Relaxed structures from a DFT study of a free-standing (101) film of 6 cation layers cut from polar orthorhombic (Pca21) ZrO2; polar axis c, 1×2 cell, with 1 × (O²⁻ added on the positive face and O²⁻ taken off on the negative face) per 74 Å² cell

They can include metastable forms, forms that only their symmetry keeps from distorting, and reference structures, such as a clean host or a free molecule. Many lattices were held, and may come from another functional. Learned potentials proposed many of the starting structures, and made any amorphous part.

A film (48 O and 24 Zr atoms), relaxed in r2SCAN+rVV10:
72
Lattice="5.0622 0 0 0 14.6506 0 0 0 24.9" pbc="T T F"
O 1.561 13.53 6.99
O 4.203 8.692 7.622
O 5.034 2.23 7.733
O 2.642 5.253 7.764
O 1.799 9.859 7.814
O 2.456 2.21 7.874
Zr 1.119 11.876 8.022
Zr 1.269 0.562 8.114
Zr 0.862 8.031 8.099
Zr 1.186 3.977 8.215
O 4.24 11.55 8.255
O 0.201 5.996 8.409
Zr 3.511 9.722 9.286
O 0.573 13.54 9.322
O 2.911 0.154 9.481
Zr 3.766 2.152 9.456
Zr 3.561 5.717 9.526
O 2.492 7.562 9.545
O 2.193 11.451 9.741
O 2.47 3.827 9.797
O 0.222 8.737 9.887
O 0.569 1.368 9.979
O 4.962 3.943 9.988
Zr 3.819 12.929 10.036
O 4.617 11.267 10.824
O 4.648 6.538 11.349
O 2.261 5.633 11.434
Zr 1.32 7.643 11.386
O 2.714 9.392 11.367
Zr 1.384 0.23 11.472
O 2.842 1.935 11.466
Zr 1.394 3.601 11.583
Zr 1.348 11.016 11.717
O 2.353 12.968 11.69
O 4.614 14.047 11.744
O 0.436 2.021 12.496
O 0.41 9.293 12.519
Zr 3.679 5.778 13.043
O 0.351 4.607 13.197
O 2.355 7.474 13.211
O 2.767 3.745 13.269
O 2.266 0.193 13.419
Zr 3.677 9.108 13.427
O 0.337 11.98 13.409
Zr 3.686 13.067 13.387
Zr 3.705 1.766 13.463
O 2.723 11.007 13.462
O 4.722 7.281 14.092
O 4.64 0.114 14.388
Zr 1.288 3.834 14.838
O 4.679 2.743 15.119
O 2.753 5.601 15.092
Zr 1.289 11.091 15.084
O 2.252 9.087 15.213
O 4.656 9.916 15.218
O 2.613 12.917 15.185
O 2.288 1.967 15.282
Zr 1.265 7.271 15.42
Zr 1.306 14.636 15.534
O 0.489 5.275 16.042
O 0.231 12.79 16.063
Zr 3.763 1.914 16.811
Zr 3.753 5.747 16.854
O 4.932 7.653 16.856
Zr 3.631 9.311 16.9
O 2.232 11.035 16.863
O 0.409 1.032 17.042
Zr 3.597 12.566 17.042
O 2.913 14.575 17.144
O 2.506 7.318 17.188
O 3.419 3.831 17.482
O 4.404 10.83 17.91

A film (48 O and 24 Zr atoms), relaxed in r2SCAN+rVV10:
72
Lattice="5.0622 0 0 0 14.6506 0 0 0 25" pbc="T T F"
O 1.732 5.985 7.001
O 1.903 13.244 7.099
O 4.387 8.387 7.714
O 2.226 2.161 7.845
O 1.968 9.643 7.83
Zr 1.249 4.339 7.942
O 4.505 3.615 8.003
Zr 1.104 7.725 8.042
Zr 1.263 11.577 8.065
Zr 1.514 0.261 8.179
O 4.382 11.296 8.335
O 0.411 5.991 9.102
Zr 3.678 9.491 9.324
O 0.591 13.401 9.28
Zr 3.703 2.36 9.455
O 2.913 0.13 9.56
O 0.382 1.314 9.669
O 2.318 4.108 9.667
O 2.665 7.461 9.653
O 2.277 11.294 9.795
Zr 3.756 5.704 10.027
O 0.4 8.727 9.985
Zr 3.872 12.798 10.063
O 4.655 3.909 10.713
O 4.661 11.274 10.986
Zr 1.365 0.264 11.423
O 2.724 2.041 11.361
Zr 1.39 7.661 11.473
O 2.811 9.301 11.492
Zr 1.368 3.682 11.659
O 2.301 5.621 11.671
O 4.642 6.615 11.665
O 2.354 12.955 11.678
O 4.647 14.021 11.71
Zr 1.423 10.963 11.793
O 0.408 1.945 12.43
O 0.475 9.275 12.647
O 2.316 0.224 13.336
Zr 3.683 5.732 13.314
O 2.761 3.69 13.416
O 0.381 4.586 13.39
O 2.35 7.448 13.382
Zr 3.718 13.062 13.376
Zr 3.731 1.772 13.465
Zr 3.716 9.062 13.539
O 2.772 10.993 13.517
O 0.387 11.998 13.47
O 4.703 7.277 14.316
O 4.667 0.097 14.385
Zr 1.318 3.798 15.001
Zr 1.325 11.104 15.135
O 4.712 2.676 15.168
O 2.652 12.949 15.195
O 2.312 1.904 15.347
O 2.763 5.57 15.262
O 2.287 9.098 15.327
O 4.695 9.93 15.316
Zr 1.299 7.285 15.567
Zr 1.307 14.622 15.557
O 0.271 12.793 16.116
O 0.498 5.26 16.186
Zr 3.775 1.867 16.869
O 2.27 11.073 16.917
Zr 3.787 5.745 17.01
O 4.971 7.672 17.017
Zr 3.676 9.339 17
O 0.42 0.978 17.093
Zr 3.629 12.587 17.086
O 2.926 14.563 17.214
O 2.541 7.318 17.308
O 3.415 3.793 17.54
O 4.428 10.865 17.999

A film (48 O and 24 Zr atoms), relaxed in r2SCAN+rVV10:
72
Lattice="5.0622 0 0 0 14.6506 0 0 0 25.2" pbc="T T F"
O 0.817 6.161 6.983
O 2.434 1.843 8.071
Zr 1.255 4.544 8.065
O 4.617 10.353 8.103
O 2.184 9.447 8.243
O 2.949 5.914 8.267
O 2.48 13.033 8.266
O 4.698 3.462 8.373
Zr 1.495 7.47 8.357
Zr 1.487 0.157 8.535
Zr 1.135 11.339 8.61
O 0.042 13.253 8.702
O 0.585 5.924 9.49
Zr 3.689 2.308 9.717
Zr 3.712 9.513 9.74
O 2.265 3.918 9.888
O 0.308 1.084 9.971
O 0.371 8.461 9.971
O 2.691 0.159 10.14
Zr 3.725 5.604 10.125
O 2.794 7.576 10.079
Zr 3.709 12.963 10.11
O 2.505 11.249 10.154
O 5.04 11.266 10.51
O 4.617 3.882 10.998
O 2.731 2.076 11.729
Zr 1.345 7.632 11.678
Zr 1.341 0.328 11.837
O 2.31 5.626 11.844
O 2.775 9.388 11.824
O 4.712 13.838 11.81
Zr 1.366 3.729 11.859
O 4.654 6.615 11.904
O 2.333 12.961 11.989
Zr 1.422 11.005 12.054
O 0.392 1.99 12.714
O 0.349 9.317 12.686
Zr 3.685 5.773 13.493
O 2.303 7.471 13.607
O 0.29 11.907 13.629
Zr 3.709 13.106 13.61
O 2.362 0.265 13.664
Zr 3.712 1.871 13.736
O 2.753 3.767 13.684
O 0.374 4.635 13.654
Zr 3.68 9.077 13.788
O 2.731 11.027 13.795
O 4.745 0.102 14.513
O 4.688 7.343 14.54
Zr 1.313 3.869 15.246
O 4.718 2.706 15.448
Zr 1.301 11.145 15.387
O 2.62 12.985 15.434
O 2.765 5.631 15.508
O 4.686 9.949 15.542
O 2.309 1.964 15.619
O 2.264 9.131 15.564
Zr 1.308 0.022 15.808
Zr 1.284 7.312 15.793
O 0.23 12.826 16.299
O 0.494 5.316 16.443
Zr 3.763 1.929 17.138
Zr 3.661 9.366 17.23
O 2.246 11.107 17.16
O 0.388 0.985 17.341
Zr 3.773 5.802 17.255
O 4.957 7.715 17.253
Zr 3.611 12.619 17.316
O 2.91 14.599 17.449
O 2.526 7.379 17.552
O 3.419 3.848 17.812
O 4.419 10.91 18.217
